Computed properties of ScHf3Nb2 (P-62m)

ScHf3Nb2 was derived from ScHf3Zr2 (P-62m; itself a constructed crystal) by replacing Zr by Nb.

Method
Structure relaxed by r2SCAN in our DFT code. Relaxed separately: PBEsol (our DFT code).

Computing times, on virtual CPUs of a shared AMD EPYC server
Method | k-points | One run
r2SCAN (our DFT code) | 7×7×7 | 49 s on 1 CPU
PBEsol (our DFT code) | 7×7×7 | 34 s on 1 CPU
MS2 (GPAW) | 7×7×7 | not given
rMS-RPBEl (VASP) | 7×7×7 | not given
HSE06 (our DFT code) | 6×6×6 | 98 s on 4 CPUs
PBEsol+DMFT (w2dynamics) | 10×10×10 | not given
One run is the wall time to compute the 6-atom cell from scratch, at fixed geometry with those k-points, plus any analysis of its bands, orbitals and charges, which differs between methods. DMFT's k-points and times are for primitive cells, which can have fewer atoms, and one run covers its bands and all the iterations of its loop.

The plasma energy is the unscreened one, from the bands' slopes on the Fermi surface, which was sampled on a fine grid of its own, and not on the k-mesh. It is not the plasmon's energy, which is shifted by transitions between bands. Among metals that have been measured, Drude fits to optical data mostly come within 10% of such values for simple and noble metals. They are up to about 40% lower for transition metals and their compounds, and lower still for strongly correlated ones. The mean over directions is a root mean square. Spin-orbit coupling can matter with Hf: in tests on metals with 5d elements, it lowered the plasma energy by 5% typically and 17% at most. The product ρλ of resistivity and mean free path follows from the Fermi surface alone, which was sampled on a fine grid of its own, and not on the k-mesh. It assumes one mean free path λ for all electrons, and gives neither ρ nor λ by itself. The smaller it is, the less resistivity a thin film's or wire's surfaces add. As a guide to real films it is rough: among metals that have been measured, fits to resistivity against thickness match it for some, and are larger for most, at times tenfold. The mean over directions is a harmonic one. Spin-orbit coupling can matter with Hf: in tests on W and Pt, it raised ρλ by 10 to 25%.

Structure
The crystal is hexagonal (P-62m). Its primitive cell in extended XYZ format, in Å:
6
Lattice="5.4519 0 0 -2.7259 4.7215 0 0 0 4.9248" pbc="T T T"
Sc 0 0 0
Nb 0 3.148 0
Nb 2.726 1.574 0
Hf 1.913 0 2.462
Hf 1.77 3.065 2.462
Hf -0.956 1.657 2.462

Properties
Formation energy (eV/atom): r2SCAN gives 0.134, PBEsol gives 0.137
Volume per atom (Å³): r2SCAN gives 21.13, PBEsol gives 20.43
Drude plasma energy (mean over directions), in eV: r2SCAN gives 2.69, PBEsol gives 2.75
Resistivity times mean free path, ρλ (mean over directions), in 10⁻¹⁶ Ω m²: r2SCAN gives 16.1, PBEsol gives 15.4

It has no band gap in r2SCAN, and the states at the Fermi level are mainly Nb d and Hf d. It has none in HSE06 either. Dynamical mean-field theory (PBEsol+DMFT in w2dynamics; U = 3 eV and J = 0.48 eV on Nb d) describes the paramagnet at 600 K. Such results depend on U and J. The paramagnet is a Fermi liquid. It has a mass enhancement of 1.1 and no large unscreened d moment.

Stability
At 0 K, PBEsol finds it unstable against strain. In r2SCAN it is unstable against its elements.